Relaxed structures: amorphous Si73H27 at 1.936 g/cm³

A learned potential made each cell by melting and quenching, and DFT then relaxed it at 0 K.

A cell of the glass, at a fixed density (H34Si91), relaxed in r2SCAN+rVV10:
125
Lattice="13.0481 0 0 0 13.0481 0 0 0 13.0481" pbc="T T T"
H 4.407 11.549 0.235
Si 12.463 11.955 0.545
Si 7.043 7.593 0.594
Si 7.892 5.414 0.762
Si 9.5 1.436 0.964
Si 9.304 8.202 1.014
Si 11.527 2.647 1.249
Si 11.716 5.047 1.462
Si 10.406 12.405 1.528
H 3.044 6.131 1.595
Si 5.23 2.44 1.652
Si 4.323 11.789 1.699
Si 2.169 4.945 1.848
H 7.211 13.018 1.758
Si 1.175 8.76 1.856
Si 9.764 6.117 2.02
Si 9.652 10.235 2.047
Si 1.69 1.392 2.137
Si 6.946 3.911 2.231
Si 0.61 10.959 2.262
Si 5.881 0.291 2.378
Si 6.245 8.485 2.574
Si 3.272 3.051 2.696
Si 2.378 12.356 2.824
Si 8.628 2.442 2.853
H 10.775 12.717 2.947
Si 4.57 9.927 3.02
Si 0.198 5.464 3.154
Si 12.737 1.902 3.295
Si 12.828 7.775 3.409
H 9.775 3.161 3.497
Si 2.749 8.646 3.533
Si 7.983 9.652 3.531
H 3.48 5.485 3.667
Si 11.071 9.292 3.665
H 8.121 1.512 3.896
Si 7.066 5.101 4.218
Si 9.3 5.9 4.348
Si 5.917 7.091 4.382
Si 12.605 10.894 4.352
Si 3.636 6.704 4.512
H 7.537 10.684 4.516
Si 6.015 12.965 4.692
Si 12.814 3.811 4.78
Si 9.366 8.227 4.779
Si 12.293 0.138 4.943
Si 3.789 3.129 5.016
Si 0.95 9.106 5.002
Si 4.87 10.997 5.038
Si 2.788 12.14 5.13
H 7.445 13.005 5.109
H 10.832 0.314 5.236
Si 4.167 0.931 5.694
Si 5.933 3.988 5.899
Si 10.666 4.577 5.854
Si 1.819 3.922 6.064
H 12.424 7.032 6.398
Si 2.606 6.127 6.529
Si 6.49 7.852 6.528
H 7.267 0.931 6.793
Si 8.626 8.719 6.864
Si 1.487 8.137 7.044
Si 5.237 9.784 6.984
Si 7.169 2.363 7.14
H 8.536 10.181 7.139
H 11.349 10.179 7.227
Si 0.034 12.86 7.187
Si 11.591 6.163 7.294
H 9.929 12.153 7.298
Si 6.129 5.766 7.537
Si 9.271 3.458 7.562
Si 11.215 11.563 7.765
Si 3.423 0.562 7.888
Si 3.134 9.548 7.904
H 6.031 10.612 7.948
Si 1.979 11.71 7.946
Si 2.149 2.572 7.952
Si 10.049 7.623 8.302
Si 4.003 5.943 8.431
H 1.017 4.564 8.507
Si 0.146 1.634 8.751
H 4.387 0.604 9.035
Si 10.946 2.498 9.037
Si 7.669 4.682 8.965
Si 12.977 5.422 9.077
H 10.77 8.707 9.058
Si 6.13 2.877 9.185
Si 3.799 3.734 9.239
H 9.252 6.867 9.3
Si 0.945 7.541 9.278
Si 3.27 7.869 9.568
H 11.599 7.032 10.036
Si 0.842 11.377 10.137
Si 11.477 11.758 10.058
H 8.057 5.443 10.19
H 6.614 7.883 10.298
Si 10.462 0.795 10.594
Si 11.576 4.173 10.557
Si 0.338 9.157 10.813
H 6.012 0.087 10.894
H 3.882 8.1 10.907
Si 1.05 1.639 11.006
Si 6.42 1.51 11.073
Si 11.028 6.323 11.215
H 3.622 12.36 11.244
Si 2.86 3.168 11.328
Si 11.194 9.786 11.269
H 8.975 3.103 11.522
Si 7.309 8.468 11.483
H 7.082 9.945 11.49
H 11.461 1.238 11.639
Si 8.642 1.673 11.829
Si 9.63 8.118 11.775
Si 2.384 11.801 11.862
H 5.49 4.127 12.209
Si 12.707 2.993 12.29
Si 4.94 2.738 12.41
H 2.501 7.487 12.437
H 8.263 4.901 12.461
H 2.695 10.463 12.452
H 11.927 10.713 12.63
Si 1.413 4.445 12.728
Si 12.833 6.152 12.696
Si 1.151 8.049 12.724
Si 1.169 0.365 12.986

A cell of the glass, at a fixed density (H34Si92), relaxed in r2SCAN+rVV10:
126
Lattice="13.0951 0 0 0 13.0951 0 0 0 13.0951" pbc="T T T"
H 11.349 2.14 0.021
Si 1.781 6.719 0.01
Si 4.989 11.541 0.14
Si 6.28 5.436 0.215
Si 11.842 7.383 0.25
Si 2.906 3.678 0.456
Si 0.713 8.634 0.637
H 6.037 1.508 0.713
Si 12.689 2.168 0.69
Si 9.249 12.548 0.852
Si 5.859 7.6 1.024
Si 7.878 8.871 1.224
Si 2.539 0.061 1.258
H 11.708 6.505 1.45
H 10.361 0.252 1.467
Si 0.216 0.095 1.568
Si 1.666 5.165 1.716
H 8.313 3.736 1.939
Si 3.453 2.111 2.065
Si 5.77 2.073 2.068
Si 6.885 4.13 2.197
Si 12.881 3.839 2.329
Si 4.08 11.761 2.354
H 11.624 4.611 2.533
H 6.886 11.077 2.472
Si 7.967 12.065 2.727
Si 1.058 9.308 2.779
Si 4.496 7.737 3.023
H 9.089 6.432 3.062
H 0.27 10.521 3.144
Si 3.292 9.744 3.167
H 11.246 9.405 3.372
Si 2.723 6.211 3.5
Si 6.789 0.748 3.685
H 8.876 11.515 3.757
Si 13.08 0.174 3.882
Si 0.346 2.506 4.196
Si 2.682 2.696 4.247
H 7.144 7.172 4.24
H 12.772 6.736 4.293
Si 0.951 7.524 4.258
Si 4.983 12.628 4.41
H 11.729 12.854 4.381
Si 9.09 5.943 4.478
Si 7.188 4.461 4.607
H 10.295 5.06 4.608
H 7.343 9.964 4.688
H 9.25 2.096 4.812
Si 10.854 9.563 4.799
H 10.011 10.777 4.931
Si 5.86 7.478 4.953
Si 7.804 2.205 5.181
Si 3.212 4.76 5.283
Si 3.381 0.865 5.447
Si 2.87 10.323 5.411
Si 1.638 12.386 5.352
H 12.825 2.944 5.482
Si 9.788 7.776 5.857
Si 6.64 9.478 5.92
Si 5.408 5.352 5.967
Si 1.4 8.666 6.229
Si 4.951 11.063 6.217
H 10.317 3.313 6.358
Si 12.507 9.827 6.431
H 0.259 4.832 6.514
H 10.55 0.679 6.564
H 10.915 7.163 6.625
H 8.795 5.974 6.962
Si 0.131 11.944 7.049
Si 1.62 5.099 7.07
Si 8.48 9.116 7.37
Si 7.799 1.8 7.541
Si 11.139 12.791 7.524
Si 4.071 1.223 7.639
H 11.784 9.294 7.637
Si 9.729 3.191 7.722
H 0.91 1.263 8.109
Si 1.499 7.226 8.057
Si 9.597 11.121 8.199
Si 5.493 4.826 8.342
Si 9.161 5.367 8.277
Si 4.666 12.163 8.285
Si 5.763 2.507 8.637
H 10.842 2.716 8.585
Si 2.15 1.704 8.827
Si 8.21 12.929 8.806
Si 1.914 3.99 9.107
Si 0.894 11.363 9.16
Si 7.759 8.178 9.409
Si 7.23 5.867 9.464
Si 10.723 6.423 9.65
Si 12.811 7.485 9.625
Si 4.319 9.239 9.601
Si 3.112 11.146 9.674
Si 11.322 0.269 9.804
Si 3.102 7.323 9.757
Si 6.381 12.005 9.863
Si 3.798 5.112 9.97
H 9.123 2.584 10.174
H 12.124 3.354 10.302
Si 12.78 9.761 10.27
Si 10.746 11.056 10.298
H 11.02 5.183 10.43
Si 6.38 9.706 10.443
Si 9.292 1.127 10.472
Si 0.261 4.061 10.76
H 2.3 7.828 10.92
Si 0.223 12.954 10.863
Si 2.454 1.002 11.049
Si 4.921 1.994 10.978
Si 9.261 7.54 11.081
Si 0.043 6.24 11.617
Si 7.987 5.612 11.683
H 8.859 4.402 11.801
Si 6.062 0.12 11.875
Si 4.633 4.155 12.033
Si 2.909 11.877 12.116
Si 0.981 10.33 12.217
Si 1.288 2.64 12.276
Si 8.192 0.893 12.486
Si 10.358 10.948 12.623
H 3.242 6.767 12.781
Si 6.208 9.572 12.806
Si 12.534 11.876 12.889
H 8.102 2.273 13.047
Si 9.883 8.659 13.022

A cell of the glass, at a fixed density (H34Si92), relaxed in r2SCAN+rVV10:
126
Lattice="13.0951 0 0 0 13.0951 0 0 0 13.0951" pbc="T T T"
H 10.274 4.35 0.057
Si 9.276 5.447 0.238
Si 5.368 7.755 0.236
Si 3.125 4.662 0.517
H 10.942 1.977 0.622
Si 11.816 11.667 0.63
Si 1.706 1.264 0.657
Si 0.886 7.832 0.903
Si 10.346 7.339 1.046
Si 8.123 12.821 0.953
Si 12.378 6.155 1.099
Si 6.029 0.927 1.225
Si 7.052 9.087 1.361
Si 6.19 3.277 1.462
Si 0.232 10.013 1.55
Si 3.953 6.568 1.64
Si 2.543 10.739 1.666
Si 1.96 3.234 1.897
Si 8.026 4.594 1.935
Si 11.314 2.482 1.975
Si 12.944 4.116 2.191
H 6.194 9.936 2.242
Si 10.192 12.361 2.195
Si 2.372 12.909 2.333
Si 8.94 8.497 2.677
Si 2.176 7.511 2.803
Si 4.355 0.851 2.885
Si 9.586 3.431 3.127
Si 5.051 4.018 3.442
H 5.827 11.336 3.413
Si 11.523 0.73 3.465
Si 3.286 9.413 3.514
Si 10.007 10.428 3.461
Si 5.186 6.352 3.569
Si 12.299 9.773 3.706
Si 3.244 2.731 3.81
Si 7.404 5.774 3.826
Si 0.65 0.157 3.859
Si 5.585 12.578 4.198
Si 13.014 4.457 4.463
Si 1.14 6.433 4.621
Si 8.304 2.303 4.712
Si 5.138 8.431 4.673
Si 10.75 4.595 4.801
Si 8.561 7.49 4.822
Si 0.307 11.31 5.032
Si 7.619 0.137 5.122
Si 6.7 3.911 5.05
Si 12.601 7.999 5.193
Si 2.493 10.64 5.338
Si 8.896 11.308 5.366
Si 10.642 6.762 5.551
Si 11.29 0.959 5.839
Si 4.007 12.353 5.821
H 3.428 0.615 6.032
Si 0.514 1.018 5.98
Si 2.966 3.601 6.016
H 8.833 2.663 6.266
Si 0.724 3.224 6.259
Si 2.557 5.882 6.409
Si 10.4 3.025 6.477
H 6.278 4.154 6.461
H 7.296 0.408 6.565
Si 3.958 7.682 6.577
Si 7.463 8.206 6.854
Si 7.297 10.489 6.886
Si 10.398 12.172 6.901
H 3.876 2.931 6.99
H 1.25 0.332 7.072
Si 12.464 11.158 7.185
Si 0.139 8.977 7.279
Si 2.484 9.349 7.278
Si 5.37 11.697 7.533
Si 10.679 6.375 7.851
Si 5.658 7.403 8.144
H 8.091 10.859 8.094
H 10.142 9.259 8.158
H 0.103 11.935 8.225
H 9.714 12.589 8.161
Si 13.048 3.791 8.419
Si 1.227 5.774 8.408
Si 9.236 8.081 8.4
H 5.867 12.815 8.393
Si 10.678 4.14 8.526
H 5.897 5.992 8.573
Si 12.612 7.315 8.705
Si 3.914 10.449 8.788
H 7.753 3.625 9.01
H 0.426 2.65 9.263
H 3.291 11.433 9.711
Si 5.285 8.989 9.931
H 7.923 10.824 9.911
Si 8.831 3.923 9.999
H 3.893 5.87 10.005
H 5.941 2.071 10.154
H 3.545 2.233 10.32
H 2.008 13.015 10.313
Si 2.464 6.013 10.359
H 0.904 10.877 10.644
H 5.388 6.383 10.66
Si 8.838 7.992 10.683
H 8.935 2.764 10.934
Si 7.326 9.845 10.862
H 10.25 11.369 10.938
Si 12.721 7.723 10.99
Si 4.795 2.061 11.114
H 11.568 4.699 11.302
Si 8.235 5.812 11.304
Si 1.545 12.035 11.339
H 1.483 3.088 11.492
H 6.193 12.492 11.561
H 12.269 1.028 11.681
Si 1.888 7.879 11.783
Si 1.607 4.533 11.853
Si 6.011 5.927 11.918
Si 3.987 9.051 11.866
Si 12.605 5.562 11.955
Si 10.732 8.459 12.034
Si 5.066 0.026 12.324
Si 10.277 10.691 12.274
Si 13.085 0.174 12.597
Si 5.06 3.891 12.608
Si 3.439 11.268 12.586
H 2.804 1.298 12.734
H 8.603 0.627 12.943
Si 7.985 10.678 12.982

A cell of the glass, at a fixed density (H34Si92), relaxed in r2SCAN+rVV10:
126
Lattice="13.0951 0 0 0 13.0951 0 0 0 13.0951" pbc="T T T"
Si 6.87 9.628 0.049
Si 6.373 6.146 0.116
Si 10.103 1.249 0.525
Si 3.51 3.248 0.483
Si 3.24 10.858 0.624
Si 8.69 6.453 0.724
H 11.405 9.204 1.034
Si 3.553 0.92 1.065
Si 5.967 0.448 1.165
Si 0.708 1.44 1.231
Si 4.429 6.808 1.358
Si 0.998 10.531 1.352
Si 8.419 8.68 1.542
Si 6.654 2.614 1.572
Si 5.342 10.351 1.645
Si 10.732 12.288 1.68
Si 8.917 2.781 1.932
Si 13.093 5.485 1.86
Si 10.399 9.854 1.943
Si 1.329 3.566 1.985
Si 3.822 4.845 2.335
Si 9.311 5.034 2.46
Si 6.726 12.039 2.78
Si 12.533 0.36 2.918
Si 4.886 8.495 2.981
Si 3.292 0.201 3.346
Si 11.432 4.645 3.325
Si 5.353 3.45 3.376
Si 0.78 7.028 3.41
Si 0.392 9.363 3.364
Si 9.124 12.495 3.495
Si 7.197 8.206 3.56
Si 9.008 1.673 3.979
Si 2.576 5.717 4.092
Si 8.025 6.054 4.101
Si 11.245 9.593 4.1
Si 11.452 2.354 4.189
Si 1.841 3.521 4.258
Si 1.289 12.563 4.288
Si 3.725 2.189 4.474
Si 5.196 12.392 4.459
Si 6.553 4.563 5.022
Si 12.351 6.128 4.951
Si 3.666 9.044 4.99
Si 1.616 10.296 5.096
Si 10.476 11.544 5.236
H 5.652 0.418 5.326
Si 7.751 2.671 5.66
Si 0.156 2.751 5.67
Si 11.052 7.898 5.726
Si 7.288 9.402 5.687
Si 3.591 6.822 5.849
H 4.015 1.988 5.927
Si 5.241 10.51 5.856
Si 9.154 6.622 6.037
Si 0.81 0.626 6.275
H 6.848 1.725 6.348
Si 9.964 2.599 6.399
Si 0.107 4.838 6.708
Si 5.602 5.927 6.678
Si 8.921 10.752 6.772
Si 12.17 12.306 6.86
Si 7.277 7.529 7.066
Si 0.423 10.423 7.184
H 6.626 13.056 7.191
H 1.886 0.542 7.306
Si 9.777 4.804 7.302
H 4.967 10.905 7.271
Si 2.19 5.692 7.37
H 3.028 4.502 7.727
Si 11.925 8.807 7.74
H 3.465 9.121 7.775
Si 7.871 12.56 7.827
H 5.315 5.194 7.946
Si 9.643 0.965 8.126
H 8.603 4.597 8.199
Si 11.727 5.172 8.455
H 7.43 7.875 8.507
Si 10.324 10.304 8.64
Si 11.248 12.52 9.019
Si 2.883 9.05 9.148
H 7.514 12.132 9.211
Si 1.785 6.961 9.28
Si 12.53 7.169 9.33
Si 1.261 10.697 9.435
H 2.304 0.694 9.512
H 12.687 2.368 9.516
Si 9.546 2.391 9.942
H 8.468 3.41 9.876
Si 11.681 3.405 9.917
H 4.025 9.144 10.091
H 7.699 10.064 10.231
H 6.554 7.842 10.344
H 4.441 5.913 10.383
Si 9.068 9.527 10.417
H 8.991 8.042 10.456
Si 1.698 12.818 10.474
H 3.55 2.7 10.559
H 9.551 5.777 10.731
Si 3.035 5.824 10.9
Si 12.596 0.158 11.188
H 1.263 3.091 11.185
H 9.081 12.619 11.207
Si 2.661 3.558 11.396
Si 0.173 9.86 11.413
Si 12.196 7.779 11.549
H 4.606 12.621 11.542
Si 8.901 0.942 11.645
H 6.034 3.32 11.578
H 7.446 1.23 11.704
Si 6.061 7.922 11.74
H 4.596 8.145 11.705
H 9.62 10.014 11.713
H 10.778 7.878 11.996
Si 11.977 4.232 12.061
Si 9.764 5.215 12.101
H 8.851 4.027 12.209
Si 3.285 12.656 12.249
H 7.401 10.858 12.497
Si 1.977 9.158 12.736
Si 12.154 1.975 12.758
Si 0.223 6.078 12.754
Si 5.759 3.893 12.931
Si 2.546 6.919 12.887
Si 12.423 11.535 12.903
H 6.484 13.06 12.954

A cell of the glass, at a fixed density (H34Si92), relaxed in r2SCAN+rVV10:
126
Lattice="13.0951 0 0 0 13.0951 0 0 0 13.0951" pbc="T T T"
Si 3.986 11.891 0.004
H 5.918 6.044 0.135
Si 7.262 10.278 0.061
H 10.032 5.853 0.241
Si 0.445 6.537 0.375
Si 13.001 12.649 0.373
Si 9.583 2.619 0.538
Si 0.505 1.811 0.585
Si 2.722 6.736 0.749
H 3.717 5.631 0.795
Si 8.927 0.458 1.052
Si 3.605 2.523 1.109
H 6.588 3.671 1.057
Si 9.118 9.393 1.176
Si 1.973 11.952 1.276
Si 5.356 10.581 1.371
H 7.305 6.783 1.457
Si 10.134 5.985 1.728
H 5.513 7.475 1.748
H 2.887 3.684 1.754
Si 11.069 12.622 1.847
Si 5.779 2.789 1.955
Si 2.138 1.051 2.121
Si 12.604 9.29 2.109
Si 8.4 7.409 2.239
Si 12.192 6.927 2.251
Si 7.08 0.867 2.524
Si 4.904 8.581 2.53
Si 9.864 3.795 2.559
Si 10.581 10.475 2.602
H 13.052 3.232 2.75
Si 2.67 8.045 2.65
Si 1.652 10.117 2.738
H 4.255 5.228 3.022
Si 5.853 12.069 3.073
Si 11.821 2.972 3.557
Si 5.051 4.197 3.746
Si 11.594 0.67 3.872
Si 2.505 1.206 4.339
H 2.5 5.544 4.31
Si 8.482 3.504 4.474
Si 12.623 6.377 4.45
Si 1.808 6.844 4.463
Si 7.73 7.324 4.494
Si 5.867 8.763 4.646
Si 4.123 12.622 4.568
Si 7.716 1.282 4.714
Si 9.37 10.677 4.677
Si 6.999 10.825 4.735
Si 2.717 10.626 4.805
Si 6.879 5.124 4.899
Si 9.698 13.064 5.119
Si 0.48 0.458 5.213
Si 3.52 3.107 5.228
Si 12.009 4.329 5.427
H 2.4 4.032 5.543
Si 9.374 8.509 5.791
Si 5.747 0.576 6.058
Si 11.557 7.612 6.126
Si 3.961 9.055 6.087
Si 1.002 11.488 6.122
Si 9.821 4.244 6.19
H 6.593 5.053 6.369
Si 2.14 7.571 6.629
H 9.263 5.533 6.701
Si 6.545 11.702 6.951
H 11.244 6.499 7.078
Si 4.381 2.134 7.196
Si 9.972 0.499 7.335
Si 0.436 1.505 7.298
Si 0.086 3.849 7.406
Si 0.119 8.603 7.509
Si 12.272 10.767 7.454
H 3.254 4.715 7.719
Si 4.504 10.704 7.662
Si 1.923 5.39 7.751
Si 9.75 2.766 7.971
Si 2.452 11.879 8.017
H 5.136 3.06 8.09
Si 8.839 8.408 8.09
Si 2.505 1.102 8.311
Si 8.479 12.049 8.3
Si 12.018 12.984 8.291
Si 10.083 10.327 8.496
H 9.533 7.177 8.577
H 8.487 3.026 8.724
H 2.142 9.312 9.125
Si 11.632 3.5 9.184
H 5.686 5.057 9.209
Si 6.878 8.29 9.417
Si 12.942 7.711 9.642
Si 4.846 9.442 9.551
Si 1.701 6.338 9.808
H 11.687 6.927 9.814
Si 1.893 10.575 9.916
H 11.22 4.708 9.968
Si 5.72 6.295 10.048
H 8.084 1.437 10.236
Si 3.661 7.494 10.213
Si 8.646 0.058 10.357
Si 11.008 13.015 10.432
Si 1.619 1.323 10.526
H 5.264 0.2 10.65
Si 10.91 10.632 10.701
Si 12.335 1.864 10.769
Si 13.011 9.691 10.867
H 1.632 5.391 10.952
H 1.723 13.017 11.057
Si 3.756 10.371 11.407
Si 7.639 8.498 11.633
H 10.848 7.801 11.917
H 1.969 4.063 11.983
Si 5.562 0.291 12.118
Si 6.835 6.303 12.091
Si 9.896 8.938 12.098
H 7.979 5.353 12.16
H 12.677 12.016 12.165
Si 2.255 2.639 12.306
Si 2.853 8.442 12.294
H 5.589 1.747 12.427
H 13.018 5.644 12.414
Si 7.738 12.453 12.401
H 8.655 3.342 12.715
H 11.903 4.346 12.713
Si 11.754 2.878 12.818
Si 0.494 8.831 12.931

A cell of the glass, at a fixed density (H34Si92), relaxed in r2SCAN+rVV10:
126
Lattice="13.0951 0 0 0 13.0951 0 0 0 13.0951" pbc="T T T"
H 8.402 10.892 0.047
Si 11.544 3.971 0.065
Si 11.571 10.38 0.228
Si 5.211 1.157 0.292
Si 3.949 3.136 0.299
Si 2.476 12.09 0.291
Si 12.789 0.621 0.491
Si 9.538 11.519 0.791
Si 9.352 0.783 0.876
Si 0.284 11.542 1.116
Si 7.2 1.479 1.561
Si 1.925 3.322 1.583
H 3.083 10.017 1.644
H 9.204 7.219 1.817
Si 4.073 12.724 1.832
Si 4.967 4.439 1.941
Si 5.236 6.778 1.882
Si 2.044 8.958 1.885
H 10.109 1.112 2.131
H 7.94 4.633 2.056
Si 11.019 4.794 2.177
Si 11.516 9.171 2.315
Si 0.379 1.674 2.425
H 9.668 4.226 2.439
H 6.563 7.064 2.519
Si 7.015 3.605 2.59
Si 10.464 7.062 2.618
H 7.011 0.506 2.687
Si 9.792 10.663 2.968
Si 3.511 7.664 3.181
Si 2.442 0.391 3.384
Si 3.208 3.996 3.373
Si 0.462 9.789 3.369
Si 12.088 3.244 3.577
H 8.584 10.04 3.592
H 9.445 0.466 4.036
H 0.253 5.801 4.027
H 4.066 8.815 3.962
Si 12.673 0.239 4.257
Si 10.461 12.493 4.285
H 0.163 3.694 4.41
Si 1.221 11.73 4.529
Si 3.282 5.868 4.665
Si 3.289 2.148 4.786
Si 6.743 3.823 4.91
Si 9.82 6.931 4.878
H 8.342 6.948 5.074
H 6.185 0.717 5.328
H 6.217 6.979 5.311
Si 0.114 8.459 5.37
Si 5.477 5.704 5.522
Si 0.038 6.111 5.474
H 10.358 10.026 5.484
Si 10.863 2.937 5.605
H 4.762 12.188 5.649
Si 5.487 1.987 5.658
H 8.016 3.934 5.695
H 4.68 9.782 5.807
Si 10.951 8.721 5.89
Si 10.976 5.254 6.001
Si 12.392 1.297 6.307
H 7.943 1.469 6.325
H 3.897 7.853 6.505
Si 4.247 11.046 6.453
Si 1.997 5.445 6.575
Si 10.703 12.736 6.625
Si 9.342 1.561 6.819
Si 1.956 11.301 6.76
Si 2.593 3.114 6.871
H 5.316 5.522 7.004
H 7.016 12.822 7.127
H 8.244 9.512 7.228
Si 1.249 9.116 7.313
Si 2.898 7.417 7.542
H 6.962 7.33 7.664
Si 0.946 1.768 7.805
Si 4.626 2.281 7.852
Si 10.459 5.546 8.22
Si 11.279 8.964 8.176
Si 10.661 11.178 8.382
Si 7.079 12.087 8.421
Si 8.462 10.297 8.483
Si 4.922 11.331 8.644
Si 1.851 12.866 8.581
Si 6.596 7.158 9.099
Si 4.082 0.351 9.172
Si 9.246 1.953 9.174
Si 9.818 7.559 9.224
Si 12.299 4.889 9.432
Si 4.234 7.495 9.44
Si 0.285 8.74 9.527
Si 13.032 2.717 9.628
Si 9.17 4.222 9.661
Si 5.467 3.227 9.844
Si 7.024 5.019 9.998
Si 0.687 6.522 9.99
Si 7.679 0.412 10.155
Si 4.082 9.733 10.177
Si 11.598 12.205 10.244
Si 11.207 1.408 10.324
Si 7.544 9.014 10.258
Si 0.823 12.085 10.536
Si 1.853 9.954 10.913
Si 5.584 1.128 10.977
H 8.458 12.687 11.142
Si 3.693 3.927 11.155
Si 1.594 2.887 11.258
Si 10.782 4.968 11.257
H 8.59 8.912 11.3
Si 3.73 6.248 11.382
Si 10.47 7.225 11.442
H 10.85 11.693 11.434
Si 12.198 8.747 11.774
Si 5.737 9.414 11.775
Si 1.46 0.665 12.091
Si 1.551 6.385 12.114
Si 7.002 5.543 12.26
H 3.159 11.126 12.443
H 9.486 7.559 12.502
Si 10.985 1.744 12.639
Si 5.426 7.232 12.707
H 8.355 5.747 12.846
Si 1.214 8.575 12.789
H 5.923 10.458 12.831
Si 0.748 4.322 12.944
H 6.473 4.308 12.918
